Relaxed point defects in Ba2In2O5 (Ima2)

Each is one defect in a periodic cell, named by the atoms that it adds and removes. Nearby atoms may have rearranged, and its site needn't be the most stable one. Unless it was free, the lattice is the bulk crystal's, which may come from another functional.

O in place of one In atom (Ba20In19O51, charge -1), loosely relaxed in r2SCAN:
90
Lattice="-8.3544 3.0677 8.9738 8.3544 3.0677 8.9738 -8.3544 9.203 -2.9913" pbc="T T T"
O -2.354 3.39 -0.186
O -6.021 9.631 -0.165
Ba -6.473 6.021 0.022
In -8.274 9.198 -0.003
O -0.203 1.523 1.52
O -8.097 7.656 1.502
O -8.414 10.719 1.51
O -4.197 8.365 2.213
O -5.995 5.718 2.894
Ba -10.162 9.094 2.917
O -2.357 5.793 3.047
In -8.219 6.1 2.999
In -0.111 6.081 2.986
Ba -1.808 9.247 3.032
Ba -6.54 9.323 3.036
Ba -1.901 3.01 3.051
In -4.212 6.589 3.318
O 0.143 4.602 4.504
O -8.218 7.624 4.48
O -0.074 7.582 4.501
O -8.555 10.784 4.503
O -12.553 11.439 5.164
O -4.209 7.168 5.348
O -10.708 8.828 5.74
O -2.327 3.379 5.827
O -2.185 9.412 5.797
O -6.163 9.481 5.82
O -6.051 3.396 5.856
Ba 1.858 6.113 5.939
In -8.453 9.198 5.942
O 2.227 2.776 6.005
In -0.021 3.068 5.963
Ba -1.85 6.091 5.99
In 0.104 9.176 5.967
Ba -6.544 12.137 6.038
In -4.192 2.56 6.09
In 4.175 3.343 6.106
In -12.561 9.589 6.102
Ba -1.813 12.098 6.069
Ba -6.517 6.097 6.157
In -4.177 9.122 6.21
O -8.396 7.72 7.444
O -8.639 4.509 7.461
O -0.011 4.607 7.524
O -0.109 7.661 7.495
O -8.596 10.716 7.462
O 0.243 10.691 7.484
O 4.206 3.789 8.141
O -12.539 10.076 8.137
O -4.166 10.097 8.082
O 2.343 6.399 8.774
O -10.647 12.609 8.848
O -6.4 5.992 8.875
In -8.487 6.12 8.937
Ba -1.871 3.193 9.003
Ba -6.503 3.326 8.959
In 0.157 6.156 8.988
Ba -10.226 9.1 8.989
Ba -6.532 9.159 8.953
Ba -1.785 9.308 8.995
O -6.239 11.988 8.967
O -2.118 12.005 9.025
In -8.398 12.232 8.967
In -4.18 12.202 9.005
In 4.19 5.608 9.142
In -12.533 11.902 9.146
O -2.449 6.018 9.179
O -3.456 7.004 9.342
O 0.1 4.631 10.473
O -8.432 7.622 10.516
O -0.003 7.615 10.512
O -8.553 10.696 10.481
O -8.245 13.759 10.488
O -4.023 6.976 10.765
O 4.171 4.962 11.102
O -4.195 12.989 11.073
Ba -6.512 6.133 11.718
O -6.052 9.373 11.712
O -2.224 9.487 11.781
Ba -6.54 12.1 11.896
Ba -1.773 6.059 11.997
In -4.12 8.842 11.96
Ba 1.92 6.082 12.05
O -0.118 7.669 13.481
O -8.161 13.795 13.469
O -4.173 8.153 13.925
O -2.31 5.7 14.759
O -6.03 11.804 14.785
Ba -1.864 9.245 14.894
In 0.007 6.102 14.953

O in place of one In atom (Ba20In19O51, charge -3), loosely relaxed in r2SCAN:
90
Lattice="-8.3544 3.0677 8.9738 8.3544 3.0677 8.9738 -8.3544 9.203 -2.9913" pbc="T T T"
O -2.331 3.442 -0.204
O -6.084 9.539 -0.196
In -8.415 9.19 -0.067
Ba -6.526 6.091 -0.026
O -0.335 1.515 1.478
O -8.22 7.696 1.481
O -4.201 8.416 2.151
O -6.026 5.812 2.806
O -2.367 5.829 2.808
Ba -10.197 9.061 2.925
Ba -1.833 9.325 2.928
Ba -6.542 9.364 2.916
Ba -1.914 3.148 3.005
In -8.28 6.117 2.967
In -0.118 6.126 2.984
In -4.201 6.604 3.194
O -0.154 1.518 4.433
O -8.192 7.642 4.442
O -8.532 10.732 4.405
O 0.05 4.62 4.469
O -0.19 7.634 4.467
O -12.594 11.388 5.14
O -4.196 7.039 5.231
O -6.103 9.523 5.642
O -10.651 8.925 5.744
O -2.241 9.506 5.679
O -2.323 3.4 5.801
O -6.049 3.476 5.816
In -0.015 3.08 5.914
In 4.167 3.554 5.877
In -8.335 9.208 5.906
In 0.012 9.228 5.913
Ba -1.843 12.142 5.876
Ba -6.509 12.155 5.891
O 2.211 2.83 5.975
Ba -10.085 6.24 5.959
Ba 1.704 6.196 5.959
Ba -10.195 12.212 5.971
In -4.201 2.671 6.115
In -4.179 8.952 6.13
In -12.571 9.531 6.081
Ba -6.487 6.097 6.184
Ba -1.933 6.07 6.198
O -8.541 4.55 7.437
O -8.316 7.738 7.433
O -0.048 7.735 7.449
O -8.464 10.689 7.444
O 0.171 10.735 7.423
O 0.025 4.563 7.493
O 4.178 3.831 8.059
O -4.191 9.059 8.144
O -12.542 10.072 8.104
O 2.322 6.478 8.759
Ba -6.513 3.327 8.938
O -2.045 6.475 8.934
Ba -10.189 9.163 8.95
O -6.095 11.881 8.866
O -2.282 11.903 8.922
In -8.292 12.239 8.916
O -10.59 12.495 8.85
In 4.182 5.668 9.001
O -6.404 5.988 8.969
In -8.481 6.135 8.95
In 0.147 6.144 8.95
Ba -6.502 9.112 9.021
Ba -1.868 9.21 8.999
O -2.93 5.29 9.112
In -12.537 11.932 9.074
In -4.195 12.545 9.067
O 0.207 4.585 10.42
O -8.191 13.776 10.417
O 0.056 7.646 10.483
O -8.431 7.66 10.501
O -8.471 10.752 10.47
O 4.153 5.182 11.049
O -4.204 13.106 11.106
Ba -1.901 6 11.697
Ba -6.542 6.08 11.779
O -6.056 9.378 11.831
O -2.324 9.417 11.81
Ba -6.527 12.114 11.926
Ba 1.864 6.219 11.99
In -4.179 8.759 12.41
O -4.195 6.679 12.623
O -0.112 7.683 13.422
O -8.144 13.822 13.391
O -4.182 8.765 14.536
O -6.082 11.884 14.716
O -2.27 5.812 14.902
In -0.046 6.138 14.875

O in place of one In atom (Ba20In19O51, charge -5), loosely relaxed in r2SCAN:
90
Lattice="-8.3544 3.0677 8.9738 8.3544 3.0677 8.9738 -8.3544 9.203 -2.9913" pbc="T T T"
O -2.29 3.365 -0.237
O -6.062 9.533 -0.214
In -8.454 9.139 -0.065
O -8.567 10.68 1.446
O -0.342 1.489 1.507
O -8.152 7.686 1.45
O -4.177 8.399 2.078
O -5.99 5.762 2.679
O -2.367 5.76 2.674
Ba -6.519 9.358 2.872
Ba -1.91 3.13 2.961
In -8.214 6.122 2.957
In -0.14 6.122 2.956
Ba -10.188 9.021 2.962
In -4.178 6.568 3.078
O -8.527 10.749 4.397
O -0.051 4.605 4.468
O -8.051 7.652 4.455
O -0.302 7.65 4.454
O -4.177 7.024 5.093
O -12.531 11.311 5.159
O -6.062 9.59 5.571
O -2.292 9.587 5.566
O 2.273 2.805 5.74
In -0.03 3.058 5.894
O -6.024 3.463 5.893
O -2.328 3.46 5.882
In 4.178 3.594 5.949
Ba -10.007 6.206 5.919
Ba 1.654 6.205 5.919
O -10.507 8.903 5.856
In -8.278 9.218 5.913
In -0.078 9.218 5.911
In -12.533 9.337 5.942
Ba -6.519 12.156 5.912
Ba -1.834 12.155 5.912
In -4.177 8.934 6.011
In -4.176 2.653 6.148
Ba -6.393 6.097 6.223
Ba -1.962 6.096 6.223
O -8.539 4.517 7.437
O 0.185 4.518 7.438
O -8.485 10.745 7.385
O 0.129 10.742 7.387
O -8.189 7.72 7.458
O -0.163 7.72 7.456
O -4.175 8.499 7.963
O -12.531 9.98 8.019
O 4.179 3.685 8.106
O 2.294 6.435 8.742
In 4.179 5.648 8.816
Ba -10.139 9.11 8.845
Ba 1.786 9.109 8.845
O -10.643 12.6 8.756
O -6.345 5.844 8.942
O -2.011 5.842 8.937
O -6.038 11.715 8.908
O -2.32 11.714 8.901
In -8.254 12.208 8.909
Ba -6.504 3.203 8.969
Ba -1.85 3.201 8.97
In -8.425 6.078 8.955
In 0.071 6.08 8.955
In -12.53 11.838 8.983
In -4.178 12.53 9.01
Ba -6.32 8.923 9.19
Ba -2.03 8.926 9.188
O -8.558 10.754 10.424
O -8.141 13.749 10.42
O 0.343 4.558 10.48
O -8.396 7.597 10.481
O 0.041 7.598 10.48
O 4.178 5.11 10.906
O -4.177 13.203 10.993
O -4.178 7.101 11.107
Ba -6.467 6.137 11.816
Ba -1.888 6.137 11.815
Ba -10.189 12.425 11.845
Ba 1.911 6.198 11.935
O -6.296 9.384 11.943
O -2.058 9.384 11.94
Ba -6.521 12.088 11.936
O -4.176 7.376 12.589
In -4.177 9.562 12.682
O 0.052 7.673 13.443
O -8.18 13.816 13.371
O -2.274 5.87 14.709
O -6.204 11.969 14.833
In 0.032 6.126 14.868
O -4.177 8.759 14.903

O in place of one In atom (Ba20In19O51, charge -2, atomic moments summing to 0.9 μB), loosely relaxed in r2SCAN:
90
Lattice="-8.3544 3.0677 8.9738 8.3544 3.0677 8.9738 -8.3544 9.203 -2.9913" pbc="T T T"
O -2.299 3.434 -0.195
O -6.089 9.521 -0.188
In -8.418 9.188 -0.06
Ba -6.532 6.103 -0.042
O -0.312 1.504 1.48
O -8.226 7.692 1.484
O -8.507 10.716 1.454
O -4.195 8.424 2.143
O -6.035 5.792 2.744
O -2.348 5.84 2.853
Ba -10.192 9.065 2.945
Ba -1.827 9.327 2.94
Ba -6.538 9.372 2.933
Ba -1.886 3.15 2.987
In -8.274 6.119 2.96
In -0.078 6.13 2.961
In -4.213 6.595 3.149
O -8.179 7.646 4.444
O -8.543 10.76 4.428
O 0.048 4.635 4.476
O -0.157 7.639 4.461
O -4.209 7.037 5.183
O -12.565 11.394 5.157
O -2.242 9.498 5.67
O -6.088 9.551 5.663
O -2.318 3.414 5.807
O -6.042 3.459 5.815
O -10.636 8.945 5.764
In -0.02 3.086 5.919
In 4.169 3.552 5.866
In -8.313 9.209 5.911
In -0.004 9.22 5.924
Ba -1.843 12.146 5.884
Ba -6.499 12.165 5.893
O 2.193 2.862 5.969
Ba -1.895 6.087 6.009
Ba -10.083 6.247 5.968
Ba 1.726 6.201 5.962
Ba -10.174 12.23 5.973
In -4.189 2.667 6.126
In -4.174 8.926 6.123
In -12.564 9.53 6.098
Ba -6.454 6.092 6.19
O -8.518 4.553 7.445
O -8.285 7.739 7.439
O -8.478 10.713 7.43
O 0.139 10.712 7.437
O -0.029 4.601 7.508
O -0.132 7.683 7.465
O 4.186 3.826 8.048
O -4.176 8.864 8.135
O -12.535 10.062 8.123
O 2.341 6.475 8.766
O -6.092 11.904 8.826
O -10.597 12.533 8.811
O -2.309 6.333 8.918
Ba -10.175 9.157 8.945
O -2.291 11.886 8.894
In -8.292 12.244 8.915
Ba -6.5 3.298 8.966
In 4.209 5.668 8.987
O -6.354 5.96 8.968
In -8.439 6.131 8.96
In 0.199 6.149 8.951
Ba -6.477 9.111 9.018
Ba -1.879 9.214 9.004
O -3.227 5.336 9.105
In -12.531 11.934 9.067
In -4.191 12.57 9.068
O 0.152 4.608 10.412
O -8.191 13.78 10.417
O -0.034 7.621 10.457
O -8.4 7.663 10.493
O -8.47 10.763 10.464
O 4.164 5.204 11.045
O -4.196 13.106 11.108
Ba -6.543 6.066 11.788
O -6.045 9.396 11.83
O -2.315 9.412 11.814
Ba -1.837 6.029 11.891
Ba -6.526 12.127 11.938
Ba 1.871 6.219 11.988
In -4.174 8.782 12.414
O -4.201 6.699 12.632
O -0.086 7.683 13.418
O -8.144 13.823 13.406
O -4.175 8.775 14.536
O -2.247 5.836 14.843
O -6.097 11.902 14.773
In -0.01 6.14 14.896

Ba in place of one O atom (Ba21In20O49, charge +2), loosely relaxed in r2SCAN:
90
Lattice="-8.3544 3.0677 8.9738 8.3544 3.0677 8.9738 -8.3544 9.203 -2.9913" pbc="T T T"
O -2.256 3.336 -0.153
O -5.903 9.563 -0.17
In -8.241 9.226 -0.034
O -0.016 1.542 1.466
O -8.134 7.717 1.473
O -4.176 8.329 2.425
O -2.3 5.749 2.871
O -6.055 5.751 2.876
Ba -10.14 9.111 2.949
Ba -1.836 3.1 2.976
In -8.307 6.151 2.962
In -0.046 6.151 2.962
Ba -6.514 9.323 3.029
Ba -1.838 9.324 3.028
In -4.177 6.423 3.266
O -0.057 1.552 4.435
O -8.386 10.722 4.43
O 0.124 4.639 4.485
O -8.186 7.63 4.491
O -0.166 7.629 4.491
O -4.177 6.94 5.292
O -12.531 11.532 5.28
O 2.285 2.786 5.806
O -10.616 8.969 5.818
O -6.061 9.585 5.801
O -2.291 9.583 5.798
Ba -15.155 12.14 5.806
Ba -9.909 12.14 5.807
In 0.049 3.08 5.932
O -6.089 3.325 5.918
O -2.264 3.323 5.914
Ba 1.846 6.243 5.941
In -8.272 9.168 5.95
In -0.081 9.168 5.949
Ba -6.515 6.014 6.007
Ba -1.838 6.013 6.008
Ba -6.451 12.25 6.022
Ba -1.902 12.249 6.023
In 4.177 3.479 6.098
In -4.176 8.864 6.1
In -4.177 2.656 6.16
In -12.531 9.594 6.15
O -8.447 4.578 7.483
O 0.093 4.578 7.483
O -8.185 7.676 7.473
O -0.169 7.676 7.473
O -8.482 10.702 7.463
O 0.129 10.702 7.464
O 4.178 3.951 8.12
O -4.177 8.803 8.169
O -12.53 9.933 8.229
O 2.257 6.405 8.825
O -10.802 12.629 8.799
O -6.118 12.056 8.859
O -2.238 12.055 8.855
In -8.463 12.293 8.94
O -5.89 6.023 9.039
O -2.467 6.023 9.035
In -8.281 6.144 8.96
In -0.073 6.144 8.961
Ba -10.164 9.026 8.964
Ba 1.811 9.026 8.964
Ba -6.611 9.417 8.972
Ba -1.743 9.417 8.972
In 4.178 5.79 9.116
In -4.177 12.638 9.151
In -12.529 11.638 9.397
In -4.178 7.258 9.489
Ba -4.176 4.299 9.923
O 0.018 4.611 10.44
O -8.573 10.784 10.446
O -8.247 7.643 10.484
O -0.107 7.643 10.483
O 4.178 5.271 11.14
O -4.176 13.072 11.206
O -6.116 9.546 11.849
O -2.238 9.545 11.842
Ba 1.837 6.169 11.949
In -4.177 8.788 11.935
Ba -6.567 12.179 11.923
Ba -6.584 6.153 12.021
Ba -1.77 6.152 12.02
O 0.058 4.621 13.409
O -8.321 13.789 13.403
O -0.124 7.707 13.459
O -4.176 8.319 13.976
O -2.287 5.852 14.774
O -6.093 12.038 14.797
In -0.048 6.149 14.905
Ba -1.845 9.312 14.915

Ba in place of one O atom (Ba21In20O49, charge +4), loosely relaxed in r2SCAN:
90
Lattice="-8.3544 3.0677 8.9738 8.3544 3.0677 8.9738 -8.3544 9.203 -2.9913" pbc="T T T"
O -2.286 2.787 -0.114
Ba -6.441 6.088 0.033
In -8.661 9.227 0.038
O -8.174 7.813 1.522
O 0.132 1.539 1.629
O -4.155 8.508 2.075
O -2.539 6.034 2.275
Ba -2.001 3.147 2.908
O -6.101 5.921 2.869
In -8.306 6.19 2.948
In -0.291 6.226 2.909
Ba 1.554 3.399 3.067
Ba -10.284 9.01 3.089
In -4.278 6.707 3.164
Ba -6.608 9.331 3.163
Ba -1.918 9.597 3.324
O -0.234 1.6 4.501
O -0.162 4.743 4.469
O -8.316 7.659 4.509
O -0.235 7.722 4.458
O -8.582 10.795 4.497
O 2.886 2.204 5.06
O -4.146 7.151 5.157
O -12.463 11.48 5.214
O -2.486 3.564 5.689
O -6.065 3.437 5.909
Ba 1.76 6.308 5.93
O -10.728 8.725 5.879
O -6.179 9.489 5.928
In -0.42 3.117 5.968
In 4.217 3.407 5.974
Ba -6.494 6.108 5.979
In -8.484 9.189 6.004
In 0.034 9.269 6.039
O -2.307 9.6 6.009
Ba -6.641 12.117 6.026
Ba -1.895 6.199 6.119
In -4.223 2.642 6.158
In -12.507 9.675 6.23
In -4.233 8.939 6.253
O 0.126 4.56 7.427
O -8.264 7.553 7.443
O -8.363 4.53 7.498
O -0.102 7.737 7.483
O -8.696 10.663 7.568
O 0.257 10.809 7.56
O 3.998 3.637 8.032
O -4.249 8.407 8.273
O -12.356 10.31 8.273
Ba -10.423 8.305 8.594
O 2.335 6.508 8.705
Ba -6.537 3.083 8.845
O -2.397 11.929 8.798
O -6.018 5.759 8.941
O -2.242 5.913 8.909
In 0.088 6.169 8.932
O -6.171 11.833 8.886
O -10.559 12.774 8.914
Ba 6.501 3.072 8.965
In 4.045 5.473 9.022
In -8.208 6.015 8.975
Ba -6.687 9.245 8.955
Ba -1.826 9.256 8.982
In -8.309 12.375 8.953
Ba -13.032 13.119 8.991
Ba -1.844 3.232 9.093
In -4.163 6.558 9.207
In -4.298 12.588 9.165
In -10.941 10.909 9.771
O 0.228 4.686 10.447
O -8.502 7.677 10.386
O -0.006 7.718 10.428
O -8.908 10.887 10.456
O -8.093 13.809 10.495
O 4.074 5.156 11.08
O -4.233 13.062 11.193
O -4.225 6.753 11.306
O -6.218 9.364 11.764
O -2.328 9.396 11.778
Ba -1.665 6.223 11.942
Ba 1.891 6.308 11.985
Ba -6.583 12.124 12.001
In -4.252 8.745 12.075
O -0.019 7.745 13.432
O -8.236 13.842 13.498
O -4.293 8.378 14.134
O -2.132 6.044 14.828
Ba -1.801 9.074 14.844
In 0.098 6.165 14.903
O -6.058 12.062 14.884

Ba in place of one O atom (Ba21In20O49, charge +3, atomic moments summing to 0.7 μB), loosely relaxed in r2SCAN:
90
Lattice="-8.3544 3.0677 8.9738 8.3544 3.0677 8.9738 -8.3544 9.203 -2.9913" pbc="T T T"
O -2.26 3.331 -0.158
O -5.891 9.56 -0.132
In -8.222 9.227 -0.035
In -4.175 8.548 0.473
O 0.01 1.546 1.466
O -8.13 7.711 1.475
O -4.176 8.327 2.474
O -6.044 5.74 2.902
O -2.312 5.738 2.896
Ba -10.122 9.122 2.932
Ba -1.844 3.08 2.988
In -8.261 6.141 2.956
In -0.093 6.141 2.956
Ba -6.518 9.337 3.029
Ba -1.835 9.338 3.028
In -4.177 6.423 3.31
O -0.041 1.56 4.429
O -8.39 10.721 4.429
O 0.133 4.644 4.482
O -8.218 7.623 4.48
O -0.135 7.622 4.479
O -4.177 6.941 5.346
O -12.531 11.549 5.292
O 2.284 2.8 5.805
O -10.625 8.956 5.803
O -6.074 9.578 5.806
O -2.28 9.576 5.801
Ba -15.143 12.145 5.797
Ba -9.919 12.145 5.798
In 0.052 3.083 5.933
O -6.091 3.312 5.914
O -2.262 3.309 5.91
In -8.293 9.164 5.944
In -0.062 9.165 5.944
Ba -6.536 6.007 5.99
Ba -1.818 6.006 5.99
Ba 1.842 6.235 5.963
Ba -6.457 12.245 6.032
Ba -1.896 12.244 6.033
In 4.177 3.472 6.107
In -4.177 8.898 6.072
In -12.531 9.6 6.145
In -4.177 2.644 6.164
O -8.439 4.583 7.484
O 0.085 4.584 7.484
O -8.19 7.668 7.469
O -0.164 7.668 7.467
O -8.502 10.702 7.46
O 0.149 10.702 7.461
O 4.178 3.94 8.126
O -4.177 8.909 8.171
O -12.53 9.949 8.225
O 2.262 6.4 8.819
O -10.813 12.626 8.835
O -6.131 12.066 8.872
O -2.224 12.066 8.868
In -8.481 12.295 8.939
In -8.324 6.146 8.965
In -0.031 6.146 8.964
Ba -10.181 9.025 8.96
Ba 1.828 9.026 8.959
Ba -6.645 9.427 8.962
Ba -1.709 9.428 8.962
In 4.178 5.774 9.125
O -5.882 6.039 9.074
O -2.475 6.037 9.068
In -4.178 7.215 9.238
In -4.177 12.622 9.157
Ba -4.178 4.276 9.986
O -0.007 4.614 10.439
O -8.576 10.778 10.448
O -8.261 7.641 10.484
O -0.092 7.642 10.483
O 4.178 5.255 11.144
O -4.177 13.049 11.22
O -6.102 9.491 11.763
O -2.249 9.489 11.756
Ba -6.585 12.19 11.906
Ba -6.581 6.171 12.025
Ba -1.772 6.17 12.024
Ba 1.846 6.15 11.961
In -4.176 8.92 11.986
O 0.043 4.629 13.403
O -8.318 13.789 13.402
O -0.133 7.712 13.456
O -4.176 8.315 13.967
O -2.286 5.866 14.773
O -6.086 12.027 14.782
In -0.05 6.152 14.907
Ba -1.841 9.302 14.938

Ba in place of one In atom (Ba21In19O50, charge -1), loosely relaxed in r2SCAN:
90
Lattice="-8.3544 3.0677 8.9738 8.3544 3.0677 8.9738 -8.3544 9.203 -2.9913" pbc="T T T"
O -2.308 3.424 -0.17
O -6.079 9.55 -0.211
In -8.413 9.189 -0.058
Ba -6.51 6.065 -0.023
O -0.289 1.526 1.488
O -8.219 7.699 1.474
O -8.533 10.709 1.467
O -4.177 8.408 2.153
O -6.038 5.824 2.8
O -2.317 5.821 2.795
In -8.307 6.127 2.946
In -0.046 6.127 2.945
Ba 1.666 2.965 3.044
Ba -1.911 3.162 2.971
Ba -10.19 9.065 2.959
Ba -6.526 9.316 2.959
Ba -1.828 9.316 2.959
In -4.177 6.57 3.148
O -8.216 7.644 4.443
O -0.136 7.642 4.443
O -8.498 10.739 4.438
O 0.06 4.634 4.471
O -4.177 6.972 5.195
O -12.529 11.521 5.227
O 2.256 2.763 5.805
O -6.055 3.41 5.839
O -2.296 3.41 5.83
In 4.177 3.533 5.826
O -10.651 8.909 5.758
O -6.081 9.5 5.768
O -2.273 9.496 5.764
In -0.01 3.067 5.941
In -8.362 9.208 5.921
In 0.007 9.207 5.921
Ba -6.463 12.156 5.904
Ba -1.891 12.154 5.905
Ba -6.524 6.063 6.039
Ba -1.83 6.063 6.038
Ba -10.11 6.239 5.992
Ba 1.76 6.239 5.991
In -12.53 9.617 6.104
In -4.175 2.689 6.163
In -4.177 8.839 6.159
O -8.285 7.717 7.444
O -0.067 7.716 7.444
O -8.483 10.708 7.447
O 0.128 10.707 7.447
O -8.584 4.531 7.452
O 0.233 4.532 7.452
O 4.179 3.872 7.988
O -12.53 10.065 8.146
O -4.177 8.545 8.194
O -6.328 5.794 8.791
O -2.026 5.796 8.785
O 2.313 6.494 8.809
O -10.629 12.619 8.758
Ba -6.595 3.16 8.949
Ba -1.758 3.163 8.949
In -8.425 6.111 8.938
In 0.073 6.111 8.938
Ba -6.57 9.261 8.927
Ba -1.782 9.26 8.926
O -6.058 11.877 8.859
O -2.3 11.874 8.855
In -8.296 12.258 8.917
In 4.179 5.688 8.988
Ba -10.198 9.131 8.951
In -12.531 11.936 9.084
In -4.178 12.598 9.112
Ba -4.176 6.48 9.598
O -8.489 10.767 10.448
O -8.175 13.777 10.443
O 0.29 4.595 10.462
O -8.299 7.646 10.46
O -0.053 7.645 10.46
O 4.179 5.188 11.04
O -4.176 13.123 11.148
O -6.041 9.412 11.755
O -2.312 9.408 11.751
Ba 1.912 6.23 11.945
Ba -6.517 12.133 11.933
Ba -1.663 6.034 12.021
O -4.176 6.704 12.339
In -4.176 8.808 12.368
O -0.056 7.701 13.446
O -8.211 13.804 13.412
O -4.175 8.704 14.454
O -6.058 11.98 14.736
O -2.256 5.831 14.777
In 0.013 6.133 14.916

In in place of one O atom (Ba20In21O49, charge +1), loosely relaxed in r2SCAN:
90
Lattice="-8.3544 3.0677 8.9738 8.3544 3.0677 8.9738 -8.3544 9.203 -2.9913" pbc="T T T"
O -6.067 9.448 -0.168
O -2.247 3.363 -0.138
In -8.357 9.155 -0.049
O -0.118 1.544 1.492
O -8.239 7.667 1.503
O -8.433 10.699 1.452
O -4.175 8.317 2.145
O -6.052 5.732 2.799
O -2.292 5.736 2.797
Ba -10.05 9.188 2.94
Ba 1.74 2.852 3.02
Ba -1.846 3.101 2.961
In -8.246 6.097 2.952
In -0.085 6.099 2.952
Ba -6.482 9.268 2.985
Ba -1.867 9.265 2.985
In -4.172 6.465 3.085
O 0.142 4.606 4.475
O -8.217 7.583 4.468
O -0.13 7.583 4.468
O -8.425 10.746 4.462
O -4.176 6.931 5.116
O -12.53 11.339 5.188
O 2.289 2.73 5.793
O -6.068 3.288 5.799
O -2.283 3.287 5.794
O -6.043 9.535 5.786
O -2.305 9.529 5.779
In 0.011 3.053 5.955
In 4.179 3.457 6.032
Ba -6.471 5.975 6.001
Ba -1.877 5.976 5.997
Ba 1.763 6.177 6.042
O -10.462 8.95 6.02
In -8.293 9.171 5.954
In -0.057 9.17 5.954
Ba -14.875 12.235 5.987
Ba -10.186 12.236 5.987
Ba -6.499 12.205 5.969
Ba -1.852 12.202 5.968
In -4.175 8.778 6.081
In -12.529 9.423 6.057
In -4.175 2.587 6.152
O -8.464 4.557 7.471
O 0.11 4.556 7.473
O -8.113 7.626 7.467
O -0.236 7.624 7.467
O -8.383 10.694 7.47
O 0.032 10.694 7.471
O 4.179 4.01 8.032
O -4.176 8.292 8.1
O -12.528 9.926 8.121
O 2.252 6.431 8.843
O -6.08 11.985 8.836
O -2.274 11.979 8.827
O -10.638 12.516 8.8
O -6.019 5.704 8.881
O -2.337 5.704 8.879
Ba -10.148 9.085 8.893
Ba 1.8 9.085 8.89
In -8.352 12.224 8.924
In -8.275 6.111 8.961
In -0.078 6.111 8.962
Ba -6.493 9.317 8.952
Ba -1.859 9.315 8.955
In 4.18 5.795 9.108
In -12.529 11.775 9.065
In -4.177 6.516 9.204
In -4.175 12.619 9.153
O -8.275 13.77 10.426
O 0.12 4.613 10.466
O -8.116 7.634 10.482
O -0.235 7.635 10.483
O -8.465 10.737 10.475
O 4.181 5.252 11.131
O -4.175 12.979 11.21
In -4.184 8.146 11.546
O -5.739 9.597 11.749
O -2.647 9.613 11.729
Ba 1.851 6.163 11.935
Ba -6.657 12.264 11.913
Ba -1.741 5.923 11.993
In -4.183 10.481 13.015
O -0.139 7.675 13.447
O -8.279 13.814 13.435
O -4.172 8.212 13.73
O -2.288 5.794 14.762
In -0.009 6.122 14.929
Ba -1.761 9.247 15.013
O -6.243 12.019 15.002

In in place of one O atom (Ba20In21O49, charge +3), loosely relaxed in r2SCAN:
90
Lattice="-8.3544 3.0677 8.9738 8.3544 3.0677 8.9738 -8.3544 9.203 -2.9913" pbc="T T T"
O -6.045 9.491 -0.199
O -2.252 3.331 -0.084
In -8.284 9.139 -0.066
O -8.346 10.711 1.436
O -0.103 1.536 1.491
O -8.148 7.647 1.489
O -4.175 8.289 2.12
O -6.027 5.69 2.807
O -2.323 5.691 2.808
Ba -9.94 9.156 2.875
Ba 1.757 2.901 3.004
Ba -1.863 3.049 2.981
In -8.183 6.1 2.979
In -0.16 6.102 2.979
Ba -6.426 9.322 2.972
Ba -1.925 9.322 2.971
In -4.175 6.467 3.12
O 0.102 4.601 4.477
O -8.139 7.607 4.478
O -0.21 7.607 4.479
O -8.441 10.73 4.5
O -4.176 6.949 5.148
O -11.064 8.507 5.312
O -12.53 11.513 5.278
O 2.29 2.801 5.805
O -6.051 3.189 5.797
O -2.3 3.185 5.791
O -6.004 9.596 5.809
O -2.351 9.596 5.801
In -8.134 9.172 5.935
In -0.223 9.172 5.935
In 0.012 3.034 5.962
In 4.179 3.536 6.037
Ba -6.459 5.93 6.013
Ba -1.891 5.928 6.011
Ba 1.77 6.107 5.999
Ba -6.482 12.245 5.997
Ba -1.87 12.246 5.997
In -4.177 8.774 6.141
In -4.175 2.458 6.184
In -12.526 9.665 6.16
O -8.25 7.665 7.435
O -0.101 7.665 7.434
O -8.535 10.637 7.442
O 0.18 10.637 7.443
O -8.427 4.549 7.482
O 0.075 4.55 7.481
O 4.179 4.01 8.053
O -4.176 8.378 8.169
O -12.53 9.922 8.17
O -10.661 12.56 8.771
O -6.039 5.829 8.865
O -2.315 5.829 8.863
O 2.255 6.401 8.894
O -6.119 11.98 8.905
O -2.236 11.977 8.899
In -8.423 12.208 8.908
Ba -6.554 3.171 8.955
Ba -1.797 3.172 8.954
In -8.311 6.136 8.961
In -0.04 6.137 8.96
Ba -10.166 9.044 9.004
Ba 1.816 9.044 9.001
Ba -6.522 9.316 9.001
Ba -1.832 9.314 9.005
In -12.529 11.825 9.064
In 4.179 5.757 9.179
In -4.176 6.587 9.247
In -4.176 12.517 9.264
O -8.359 13.779 10.411
O 0.106 4.604 10.464
O -8.144 7.652 10.487
O -0.207 7.653 10.487
O -8.558 10.716 10.462
O 4.179 5.133 11.196
O -4.176 12.712 11.43
In -4.18 8.22 11.616
O -5.701 9.682 11.767
O -2.666 9.691 11.756
Ba -6.766 12.225 11.851
Ba -1.754 5.971 11.978
Ba 1.865 6.115 11.954
In -4.176 10.673 12.955
O -0.097 7.669 13.451
O -8.263 13.798 13.475
O -4.174 8.361 13.805
O -5.635 11.574 14.286
O -2.288 5.868 14.774
In -0.006 6.102 14.936
Ba -1.766 9.174 14.973
